Relaxed point defects in Cu4Al20TeS31 (R3m)

Each is one defect in a periodic cell, named by the atoms that it adds and removes. Nearby atoms may have rearranged, and its site needn't be the most stable one. Unless it was free, the lattice is the bulk crystal's, which may come from another functional.

Al in place of one S atom (Al21Cu4S30Te, charge +5), relaxed in r2SCAN+rVV10:
56
Lattice="-7.0552 4.0733 5.768 -7.0552 -4.0733 -5.768 0 -8.1466 5.768" pbc="T T T"
S -7.099 -6.269 -2.218
S -8.984 -2.961 -2.211
S -5.182 -2.945 -2.219
Al -7.1 -4.052 -1.663
Al -6.994 -8.033 -0.575
Al -3.593 -2.136 -0.579
Al -10.651 -1.998 -0.589
Cu -3.625 -6.019 -0.146
S -7.135 -10.032 0.709
S -8.842 -7.271 0.666
S -1.929 -1.019 0.714
S -5.185 -0.927 0.673
S -10.673 -3.926 0.773
S -12.335 -1.031 0.756
S -8.989 -1.012 0.772
Te -7.038 -4.086 0.91
S -5.363 -7.119 1.005
S -3.563 -3.985 0.97
Al -12.34 -2.989 2.08
Al -10.641 -0.045 2.081
Al -5.459 -9.186 2.171
Al -8.864 -9.128 2.178
Al -7.449 -6.359 2.166
Al -3.369 -6.233 2.224
Al -9.065 -2.909 2.158
Al -1.834 -2.907 2.166
Al -5.263 -2.6 2.157
Al -3.585 0.015 2.18
S -7.112 -8.171 3.506
S -10.714 -1.965 3.455
S -3.539 -1.987 3.511
S -10.663 -8.25 3.567
S -3.482 -8.079 3.59
S -1.83 -5.173 3.569
S -12.526 -4.977 3.616
S -8.762 -4.995 3.631
S -7.103 -2.149 3.63
S -9.008 1.103 3.615
S -5.245 1.136 3.567
Al -10.647 -6.107 4.381
Al -7.091 0.044 4.377
Al -2.086 -6.939 5.105
Al -7.237 -3.974 5.24
Cu -7.14 -8.093 5.777
Cu -3.613 -1.968 5.785
S -7.078 -5.946 6.486
S -5.446 -3.129 6.484
S -8.847 -3.044 6.558
S -3.517 -6.117 6.661
S -10.652 -6.046 6.682
S -7.144 0.021 6.679
Al -8.769 -5.132 7.907
Al -5.413 -5.025 7.898
Al -7.011 -2.072 7.897
S -7.138 -4.033 9.22
Cu -7.084 -4.054 11.484

Al in place of one S atom (Al21Cu4S30Te, charge -1), relaxed in r2SCAN+rVV10:
56
Lattice="-7.0552 4.0733 5.768 -7.0552 -4.0733 -5.768 0 -8.1466 5.768" pbc="T T T"
S -7.031 -6.278 -2.249
S -8.961 -2.989 -2.236
S -5.128 -2.993 -2.245
Al -7.039 -4.076 -1.694
Al -7.016 -8.182 -0.58
Al -3.482 -2.051 -0.585
Al -10.62 -2.014 -0.612
Cu -10.578 -6.091 0.068
Cu -3.554 -6.086 0.058
Cu -7.061 0.003 0.064
S -7.028 -10.109 0.763
S -8.739 -7.255 0.796
S -5.383 -7.25 0.795
Te -7.028 -4.099 0.85
S -10.626 -3.933 0.763
S -3.48 -3.937 0.816
S -12.268 -1.067 0.759
S -8.959 -1.051 0.765
S -1.82 -1.081 0.761
S -5.148 -1.03 0.79
Al -8.74 -9.202 2.104
Al -5.352 -9.138 2.133
Al -12.276 -3.001 2.117
Al -1.815 -3.013 2.135
Al -10.594 -0.09 2.115
Al -3.471 -0.063 2.108
Al -9.019 -2.947 2.187
Al -5.143 -2.772 2.345
Al -7.238 -6.403 2.361
Al -5.407 -5.085 3.414
S -10.608 -8.293 3.548
S -12.477 -5.039 3.539
S -10.649 -1.997 3.526
S -8.925 1.103 3.543
S -5.176 1.106 3.545
S -7.104 -8.373 3.554
S -3.457 -8.385 3.567
S -8.896 -5.012 3.605
S -1.525 -5.024 3.573
S -7.15 -2.012 3.588
S -3.387 -1.915 3.553
Al -3.394 -6.183 4.263
Al -10.667 -6.133 4.348
Al -7.07 0.081 4.344
Al -7.154 -3.983 5.057
S -7.034 -5.976 6.454
S -8.738 -3.097 6.545
S -5.394 -3.119 6.479
S -10.583 -6.132 6.625
S -3.487 -6.134 6.624
S -7.037 0.007 6.622
Al -5.366 -5.045 7.833
Al -8.713 -5.061 7.868
Al -7.027 -2.143 7.878
S -7.032 -4.094 9.216
Cu -7.046 -4.07 11.486

Al in place of one S atom (Al21Cu4S30Te, charge -3), loosely relaxed in r2SCAN+rVV10:
56
Lattice="-7.0552 4.0733 5.768 -7.0552 -4.0733 -5.768 0 -8.1466 5.768" pbc="T T T"
S -7.027 -6.263 -2.292
S -5.151 -2.989 -2.293
S -9.016 -2.945 -2.298
Al -7.113 -4.033 -1.794
Al -7.031 -8.172 -0.604
Al -10.613 -2.029 -0.599
Al -3.477 -2.048 -0.61
Cu -7.048 -12.197 -0.008
Cu -3.517 -6.111 0.035
Cu -10.552 -6.087 0.073
Cu -7.046 -0.043 0.072
S -5.361 -7.273 0.724
Te -7.055 -4.072 0.668
S -3.387 -3.945 0.722
S -7.047 -10.087 0.765
S -8.71 -7.229 0.793
S -10.604 -3.936 0.78
S -12.269 -1.067 0.753
S -8.957 -1.06 0.773
S -5.137 -1.076 0.788
S -1.826 -1.066 0.753
Al -8.753 -9.152 2.115
Al -5.357 -9.124 2.124
Al -12.271 -3.009 2.106
Al -1.803 -3.009 2.123
Al -10.597 -0.083 2.105
Al -3.5 -0.068 2.111
Al -8.954 -2.968 2.215
Al -5.063 -2.941 2.241
Al -7.081 -6.342 2.256
S -7.091 -8.335 3.542
Al -5.497 -4.975 3.529
S -10.646 -1.999 3.506
S -3.362 -1.917 3.537
S -3.482 -8.352 3.571
S -10.614 -8.287 3.583
S -12.504 -5.022 3.556
S -8.903 -5.021 3.591
S -1.563 -5.024 3.573
S -7.147 -2.041 3.579
S -8.967 1.107 3.558
S -5.183 1.093 3.583
Al -10.664 -6.099 4.32
Al -3.521 -6.116 4.303
Al -7.102 0.025 4.309
Al -7.079 -4.111 5.178
S -10.592 -6.131 6.608
S -7.072 -6.071 6.65
S -8.713 -3.132 6.564
S -5.356 -3.075 6.623
S -7.023 0 6.604
S -3.501 -6.118 6.655
Al -8.73 -5.071 7.926
Al -5.38 -5.041 7.891
Al -7.034 -2.139 7.91
S -7.053 -4.082 9.266

Al in place of one S atom (Al21Cu4S30Te, charge +2, atomic moments summing to 0.4 μB), loosely relaxed in r2SCAN+rVV10:
56
Lattice="-7.0552 4.0733 5.768 -7.0552 -4.0733 -5.768 0 -8.1466 5.768" pbc="T T T"
S -7.071 -6.333 -2.264
S -5.135 -2.972 -2.252
S -8.953 -3.041 -2.219
Al -7.018 -4.126 -1.774
Al -6.998 -8.24 -0.623
Al -10.615 -2.021 -0.593
Al -3.485 -2.027 -0.624
Cu -10.583 -6.069 0.049
Cu -3.613 -6.062 0.03
S -8.802 -7.339 0.675
S -5.174 -0.928 0.678
S -7.04 -10.123 0.768
S -5.405 -7.225 0.804
Te -7.069 -4.144 0.816
S -10.629 -3.949 0.762
S -3.551 -3.942 0.801
S -12.279 -1.083 0.758
S -8.949 -1.058 0.767
S -1.859 -1.113 0.802
Al -5.233 -2.742 1.967
Al -8.729 -9.21 2.134
Al -5.359 -9.157 2.105
Al -7.259 -6.451 2.055
Al -1.795 -3.096 2.071
Al -12.287 -3.016 2.111
Al -10.603 -0.092 2.104
Al -3.514 -0.053 2.093
Al -9.035 -2.94 2.175
S -7.049 -8.197 3.501
S -12.426 -5.067 3.54
S -8.737 -5.085 3.527
S -1.535 -5.08 3.533
S -3.545 -2.157 3.522
S -10.654 -2.014 3.518
S -10.579 -8.331 3.551
S -3.504 -8.3 3.552
S -7.088 -2.122 3.559
S -5.169 1.043 3.557
S -8.938 1.095 3.554
Al -10.594 -6.172 4.344
Al -7.082 0.025 4.321
Al -3.361 -6.185 4.378
Al -4.753 -4.065 4.433
Al -7.362 -4.046 5.136
Cu -7.074 4.055 5.749
Cu -7.134 -8.095 5.774
S -7.043 -5.961 6.47
S -5.337 -3.17 6.529
S -10.565 -6.114 6.622
S -8.8 -3.068 6.567
S -7.041 -0.055 6.601
S -3.483 -6.171 6.682
Al -8.73 -5.051 7.896
Al -5.374 -5.123 7.924
Al -7.069 -2.147 7.906
S -7.034 -4.098 9.228

Al in place of one S atom (Al21Cu4S30Te, charge +4, atomic moments summing to 0.4 μB), loosely relaxed in r2SCAN+rVV10:
56
Lattice="-7.0552 4.0733 5.768 -7.0552 -4.0733 -5.768 0 -8.1466 5.768" pbc="T T T"
S -7.102 -6.269 -2.238
S -8.982 -2.963 -2.207
S -5.179 -2.938 -2.238
Al -7.088 -4.056 -1.68
Al -7.087 -8.101 -0.632
Al -10.643 -2.004 -0.581
Al -3.584 -2.034 -0.633
Cu -3.66 -6.035 -0.054
S -7.149 -10.059 0.723
S -8.858 -7.265 0.692
S -1.919 -0.998 0.72
S -5.197 -0.922 0.694
S -10.659 -3.929 0.783
S -12.314 -1.043 0.776
S -8.979 -1.024 0.781
S -5.432 -7.187 0.877
Te -7.034 -4.089 0.892
S -3.546 -3.92 0.866
Al -5.445 -9.181 2.131
Al -7.372 -6.377 2.135
Al -12.321 -3.001 2.108
Al -1.828 -2.918 2.13
Al -5.22 -2.652 2.132
Al -10.62 -0.054 2.107
Al -8.862 -9.126 2.175
Al -9.05 -2.921 2.184
Al -3.587 0.013 2.176
Al -3.679 -6.021 2.419
S -7.089 -8.177 3.502
S -10.693 -1.976 3.501
S -3.525 -2.004 3.504
S -10.655 -8.259 3.57
S -3.46 -8.152 3.593
S -1.722 -5.15 3.588
S -12.504 -4.997 3.596
S -8.736 -5.005 3.627
S -7.089 -2.158 3.625
S -8.983 1.104 3.595
S -5.237 1.133 3.569
Al -10.629 -6.103 4.365
Al -7.089 0.032 4.364
Al -2.064 -6.955 5.08
Al -7.294 -3.939 5.268
Cu -7.144 -8.079 5.78
Cu -3.623 -1.973 5.787
S -7.093 -5.931 6.491
S -5.464 -3.123 6.487
S -3.513 -6.121 6.64
S -8.886 -3.02 6.648
S -10.642 -6.065 6.664
S -7.126 0.023 6.663
Al -8.778 -5.1 7.912
Al -5.412 -5.026 7.886
Al -7.027 -2.077 7.908
S -7.117 -4.045 9.238
Cu -7.059 -4.068 11.497

Al in place of one S atom (Al21Cu4S30Te, charge -2, atomic moments summing to 0.4 μB), loosely relaxed in r2SCAN+rVV10:
56
Lattice="-7.0552 4.0733 5.768 -7.0552 -4.0733 -5.768 0 -8.1466 5.768" pbc="T T T"
S -7.03 -6.27 -2.273
S -8.988 -2.967 -2.263
S -5.139 -2.99 -2.271
Al -7.076 -4.054 -1.74
Al -7.026 -8.181 -0.594
Al -10.614 -2.023 -0.605
Al -3.478 -2.044 -0.6
Cu -3.538 -6.096 0.042
Cu -10.566 -6.092 0.067
Cu -7.053 -0.015 0.066
Te -7.043 -4.086 0.748
S -7.041 -10.1 0.765
S -5.375 -7.264 0.751
S -8.725 -7.243 0.796
S -10.618 -3.938 0.771
S -3.438 -3.935 0.76
S -12.266 -1.069 0.755
S -8.957 -1.054 0.768
S -5.144 -1.054 0.791
S -1.823 -1.07 0.758
Al -8.749 -9.176 2.114
Al -5.357 -9.13 2.126
Al -12.274 -3.006 2.111
Al -1.812 -3.01 2.126
Al -10.594 -0.087 2.11
Al -3.488 -0.066 2.114
Al -8.981 -2.961 2.198
Al -7.14 -6.37 2.3
Al -5.099 -2.875 2.283
S -7.098 -8.349 3.546
S -12.488 -5.032 3.547
Al -5.443 -5.033 3.497
S -10.644 -2.001 3.513
S -3.382 -1.92 3.542
S -8.942 1.104 3.55
S -3.47 -8.367 3.569
S -10.612 -8.288 3.568
S -8.891 -5.017 3.6
S -1.545 -5.025 3.572
S -7.146 -2.032 3.583
S -5.183 1.099 3.565
Al -10.659 -6.113 4.336
Al -3.453 -6.149 4.298
Al -7.086 0.047 4.327
Al -7.116 -4.04 5.114
S -10.589 -6.13 6.618
S -7.062 -6.016 6.552
S -8.728 -3.111 6.553
S -5.382 -3.093 6.551
S -7.033 0.005 6.613
S -3.497 -6.128 6.651
Al -8.723 -5.063 7.899
Al -5.377 -5.042 7.862
Al -7.032 -2.139 7.896
S -7.043 -4.086 9.243
Cu -7.045 -4.062 11.508

Al in place of one Te atom (Al21Cu4S31, charge +3), relaxed in r2SCAN+rVV10:
56
Lattice="-7.0552 4.0733 5.768 -7.0552 -4.0733 -5.768 0 -8.1466 5.768" pbc="T T T"
Al -7.058 -4.163 -3.267
S -7.057 -6.252 -2.275
S -8.814 -3.01 -2.205
S -5.306 -3.01 -2.201
Al -7.057 -8.134 -0.583
Al -10.647 -2.052 -0.576
Al -3.459 -2.048 -0.575
Al -7.033 -2.923 -0.101
Cu -7.054 -12.196 0.011
Cu -10.574 -6.097 0.102
Cu -3.539 -6.097 0.102
Cu -7.057 -0.066 0.095
S -7.057 -10.075 0.827
S -8.688 -7.157 0.813
S -5.426 -7.157 0.813
S -10.55 -3.95 0.808
S -3.563 -3.949 0.807
S -8.926 -1.139 0.798
S -5.188 -1.138 0.795
S -12.278 -1.067 0.86
S -1.833 -1.067 0.86
Al -8.774 -9.106 2.168
Al -5.341 -9.105 2.168
Al -12.292 -3.084 2.193
Al -1.821 -3.084 2.194
Al -10.577 -0.08 2.225
Al -3.533 -0.078 2.228
Al -7.057 -6.377 2.309
Al -9.039 -2.98 2.325
Al -5.075 -2.982 2.325
S -8.678 -5.035 3.55
S -7.057 -2.221 3.533
S -10.586 -8.325 3.619
S -3.529 -8.325 3.618
S -7.057 -8.246 3.582
S -12.471 -5.053 3.614
S -1.643 -5.054 3.614
S -5.435 -5.036 3.55
S -10.664 -2.006 3.58
S -3.449 -2.007 3.58
S -8.941 1.066 3.608
S -5.171 1.066 3.607
Al -10.581 -6.132 4.359
Al -3.533 -6.132 4.36
Al -7.055 -0.06 4.357
Al -7.057 -4.102 5.21
S -7.057 -6.04 6.566
S -8.73 -3.136 6.559
S -5.384 -3.136 6.558
S -7.057 -0.048 6.633
S -10.585 -6.136 6.673
S -3.53 -6.136 6.673
Al -8.73 -5.058 7.915
Al -5.384 -5.057 7.915
Al -7.057 -2.17 7.918
S -7.057 -4.104 9.294

Al in place of one Te atom (Al21Cu4S31, charge +5), relaxed in r2SCAN+rVV10:
56
Lattice="-7.0552 4.0733 5.768 -7.0552 -4.0733 -5.768 0 -8.1466 5.768" pbc="T T T"
Al -7.055 -4.273 -3.269
S -7.055 -6.31 -2.258
S -8.733 -3.039 -2.162
S -5.387 -3.034 -2.149
Al -7.073 -2.011 -0.904
Al -7.056 -8.164 -0.575
Al -10.692 -2.118 -0.578
Al -3.423 -2.116 -0.573
Cu -7.054 -12.181 0.043
Cu -10.578 -6.094 0.122
Cu -3.533 -6.092 0.124
S -8.793 -1.316 0.727
S -5.311 -1.306 0.733
S -8.687 -7.156 0.823
S -5.425 -7.155 0.823
S -10.546 -3.966 0.841
S -3.565 -3.966 0.843
S -7.056 -10.068 0.856
S -12.25 -1.065 0.874
S -1.858 -1.065 0.875
Al -8.822 -9.125 2.111
Al -5.293 -9.123 2.115
Al -12.3 -3.114 2.202
Al -1.81 -3.113 2.202
Al -10.482 -0.116 2.161
Al -3.644 -0.122 2.151
Al -7.056 -6.359 2.291
Al -9.102 -3.024 2.428
Al -5.008 -3.022 2.428
S -7.056 -2.278 3.527
S -10.558 -8.375 3.638
S -3.553 -8.377 3.637
S -7.054 -8.223 3.617
S -12.462 -5.064 3.638
S -8.671 -5.063 3.582
S -5.44 -5.063 3.581
S -1.65 -5.065 3.637
S -10.686 -1.96 3.596
S -3.423 -1.96 3.595
S -8.937 1.031 3.593
S -5.18 1.03 3.592
Al -10.59 -6.167 4.358
Al -3.522 -6.169 4.356
Al -7.058 -0.104 4.367
Al -7.055 -4.059 5.245
Cu -7.046 -7.995 5.962
S -7.056 -5.948 6.633
S -8.741 -3.125 6.587
S -5.37 -3.125 6.588
S -7.056 -0.053 6.636
S -10.554 -6.185 6.684
S -3.559 -6.184 6.681
Al -7.056 -2.168 7.942
Al -8.738 -5.02 7.969
Al -5.374 -5.02 7.969
S -7.056 -4.09 9.34

Al in place of one Te atom (Al21Cu4S31, charge -3), relaxed in r2SCAN+rVV10:
56
Lattice="-7.0552 4.0733 5.768 -7.0552 -4.0733 -5.768 0 -8.1466 5.768" pbc="T T T"
S -7.057 -6.282 -2.278
S -8.976 -2.965 -2.278
S -5.136 -2.966 -2.277
Al -7.057 -4.07 -1.46
Al -7.056 -8.126 -0.606
Al -10.588 -2.035 -0.62
Al -3.525 -2.035 -0.619
Cu -7.057 -12.188 0.004
S -8.782 -7.262 0.732
S -5.33 -7.262 0.732
S -10.708 -3.966 0.696
S -3.406 -3.966 0.696
S -12.268 -1.07 0.747
S -1.845 -1.07 0.747
S -8.972 -0.984 0.717
S -5.141 -0.984 0.718
S -7.056 -10.064 0.754
Al -7.056 -4.064 0.957
Al -8.748 -9.12 2.11
Al -5.364 -9.121 2.11
Al -7.053 -6.212 2.128
Al -12.29 -3.013 2.099
Al -8.941 -3.022 2.1
Al -5.174 -3.021 2.101
Al -1.823 -3.013 2.1
Al -10.587 -0.085 2.101
Al -3.525 -0.085 2.101
S -10.601 -2.041 3.448
S -3.512 -2.041 3.449
S -7.056 -8.159 3.464
S -10.617 -8.273 3.566
S -3.496 -8.274 3.566
S -12.473 -5.049 3.572
S -1.64 -5.049 3.572
S -8.909 1.097 3.552
S -5.204 1.097 3.552
S -8.788 -5.072 3.714
S -5.324 -5.073 3.714
S -7.056 -2.109 3.69
Al -10.599 -6.113 4.395
Al -3.513 -6.114 4.395
Al -7.056 -0.019 4.379
Al -7.056 -4.067 5.146
Cu -10.562 -2.044 5.738
Cu -3.55 -2.045 5.739
Cu -7.056 -8.111 5.754
S -7.056 -5.988 6.547
S -8.719 -3.112 6.558
S -5.393 -3.113 6.558
S -10.596 -6.113 6.667
S -3.517 -6.112 6.667
S -7.056 0.003 6.672
Al -8.723 -5.041 7.906
Al -5.389 -5.041 7.906
Al -7.056 -2.143 7.915
S -7.056 -4.075 9.272

Al in place of one Te atom (Al21Cu4S31, charge +2, atomic moments summing to 0.4 μB), relaxed in r2SCAN+rVV10:
56
Lattice="-7.0552 4.0733 5.768 -7.0552 -4.0733 -5.768 0 -8.1466 5.768" pbc="T T T"
Cu -7.056 -4.084 -5.753
S -8.995 -2.991 -2.32
S -5.116 -2.991 -2.321
S -7.056 -6.248 -2.236
Al -7.056 -4.046 -1.658
Al -10.613 -2.094 -0.665
Al -3.498 -2.094 -0.665
Al -7.056 -8.147 -0.614
Cu -10.574 -6.092 0.085
Cu -3.538 -6.092 0.085
Al -7.055 -2.679 0.485
S -7.056 -10.076 0.731
S -8.869 -1.158 0.725
S -5.242 -1.158 0.725
S -12.208 -1.092 0.738
S -1.903 -1.092 0.738
S -8.687 -7.144 0.781
S -5.424 -7.144 0.781
S -10.509 -3.957 0.797
S -3.602 -3.957 0.797
Al -8.76 -9.142 2.064
Al -5.351 -9.142 2.064
Al -12.27 -3.006 2.121
Al -1.841 -3.006 2.121
Al -10.6 -0.089 2.134
Al -3.511 -0.089 2.134
Al -7.056 -6.419 2.292
Al -9.052 -3.04 2.397
Al -5.059 -3.04 2.396
S -10.572 -8.308 3.543
S -7.056 -8.303 3.525
S -3.539 -8.308 3.543
S -8.926 1.053 3.539
S -5.185 1.053 3.538
S -8.658 -5.065 3.559
S -5.454 -5.065 3.559
S -12.457 -5.013 3.556
S -1.654 -5.013 3.556
S -7.055 -2.168 3.6
S -10.657 -1.988 3.561
S -3.454 -1.988 3.561
Al -10.601 -6.139 4.298
Al -3.51 -6.139 4.298
Al -7.056 0.009 4.361
Al -7.056 -4.077 5.214
Cu -7.056 -8.104 5.791
S -8.73 -3.109 6.538
S -5.382 -3.109 6.538
S -10.543 -6.125 6.585
S -3.568 -6.125 6.585
S -7.056 -5.999 6.551
S -7.056 0.001 6.638
Al -8.727 -5.029 7.904
Al -5.384 -5.029 7.904
Al -7.056 -2.151 7.911
S -7.055 -4.084 9.27

Al in place of one Te atom (Al21Cu4S31, charge +4, atomic moments summing to 0.4 μB), loosely relaxed in r2SCAN+rVV10:
56
Lattice="-7.0552 4.0733 5.768 -7.0552 -4.0733 -5.768 0 -8.1466 5.768" pbc="T T T"
Al -7.056 -4.238 -3.273
S -7.056 -6.289 -2.261
S -8.802 -3.025 -2.211
S -5.311 -3.024 -2.21
Al -7.061 -2.24 -0.69
Al -7.056 -8.153 -0.576
Al -10.665 -2.095 -0.575
Al -3.448 -2.096 -0.576
Cu -7.056 -12.196 0.025
Cu -10.562 -6.105 0.128
Cu -3.55 -6.106 0.128
Cu -7.054 0.088 0.2
S -7.056 -10.078 0.837
S -8.677 -7.17 0.842
S -5.435 -7.17 0.842
S -10.538 -3.962 0.833
S -3.575 -3.963 0.832
S -8.878 -1.212 0.791
S -5.233 -1.212 0.791
S -12.269 -1.075 0.866
S -1.843 -1.076 0.866
Al -8.815 -9.144 2.124
Al -5.297 -9.145 2.125
Al -12.295 -3.103 2.199
Al -1.818 -3.103 2.198
Al -10.538 -0.092 2.186
Al -3.576 -0.093 2.184
Al -7.056 -6.41 2.347
Al -9.083 -2.994 2.389
Al -5.029 -2.994 2.389
S -7.056 -2.26 3.522
S -10.571 -8.355 3.627
S -3.541 -8.355 3.627
S -7.056 -8.331 3.638
S -12.467 -5.06 3.626
S -8.67 -5.056 3.567
S -5.443 -5.056 3.567
S -1.645 -5.06 3.626
S -10.684 -1.982 3.599
S -3.429 -1.983 3.599
S -8.937 1.046 3.6
S -5.175 1.047 3.601
Al -10.584 -6.151 4.348
Al -3.528 -6.151 4.348
Al -7.056 -0.081 4.359
Al -7.056 -4.064 5.228
S -7.056 -5.97 6.606
S -8.74 -3.125 6.575
S -5.373 -3.125 6.575
S -7.056 -0.056 6.634
S -10.557 -6.158 6.658
S -3.555 -6.158 6.658
Al -8.739 -5.032 7.948
Al -5.373 -5.032 7.948
Al -7.056 -2.167 7.93
S -7.056 -4.094 9.317

Al in place of one Cu atom (Al21Cu3S31Te, charge +2), relaxed in r2SCAN+rVV10:
56
Lattice="-7.0552 4.0733 5.768 -7.0552 -4.0733 -5.768 0 -8.1466 5.768" pbc="T T T"
S -7.055 -6.288 -2.277
S -8.969 -2.969 -2.277
S -5.142 -2.969 -2.277
Al -7.055 -4.076 -1.73
Al -7.055 -8.126 -0.628
Al -10.564 -2.049 -0.63
Al -3.545 -2.049 -0.63
Cu -10.574 -6.091 0.045
Cu -3.536 -6.091 0.045
Cu -7.055 0.005 0.042
S -7.055 -10.107 0.756
S -8.728 -7.239 0.77
S -5.382 -7.239 0.77
Te -7.055 -4.077 0.783
S -10.635 -3.935 0.77
S -3.475 -3.935 0.77
S -12.289 -1.056 0.752
S -1.821 -1.056 0.751
S -8.962 -1.047 0.77
S -5.148 -1.047 0.769
Al -8.795 -9.105 2.148
Al -5.316 -9.104 2.148
Al -12.282 -3.067 2.149
Al -1.828 -3.067 2.149
Al -10.543 -0.055 2.147
Al -3.568 -0.055 2.147
Al -7.055 -6.327 2.204
Al -9.006 -2.95 2.203
Al -5.104 -2.95 2.203
S -7.055 -8.24 3.511
S -10.662 -1.995 3.509
S -3.449 -1.995 3.508
S -10.601 -8.285 3.569
S -3.509 -8.285 3.569
S -12.473 -5.043 3.572
S -8.707 -5.029 3.587
S -5.403 -5.028 3.587
S -1.638 -5.043 3.572
S -7.055 -2.17 3.584
S -8.928 1.099 3.57
S -5.183 1.099 3.57
Al -10.559 -6.098 4.32
Al -3.552 -6.098 4.321
Al -7.055 -0.031 4.32
Al -7.055 -4.075 5.177
S -10.586 -6.113 6.615
S -3.525 -6.113 6.616
S -7.055 -5.999 6.561
S -8.723 -3.115 6.557
S -5.387 -3.115 6.557
S -7.055 -0.003 6.617
Al -8.774 -5.068 7.856
Al -5.337 -5.068 7.857
Al -7.055 -2.094 7.857
S -7.055 -4.078 9.272
Al -7.055 -4.067 11.512
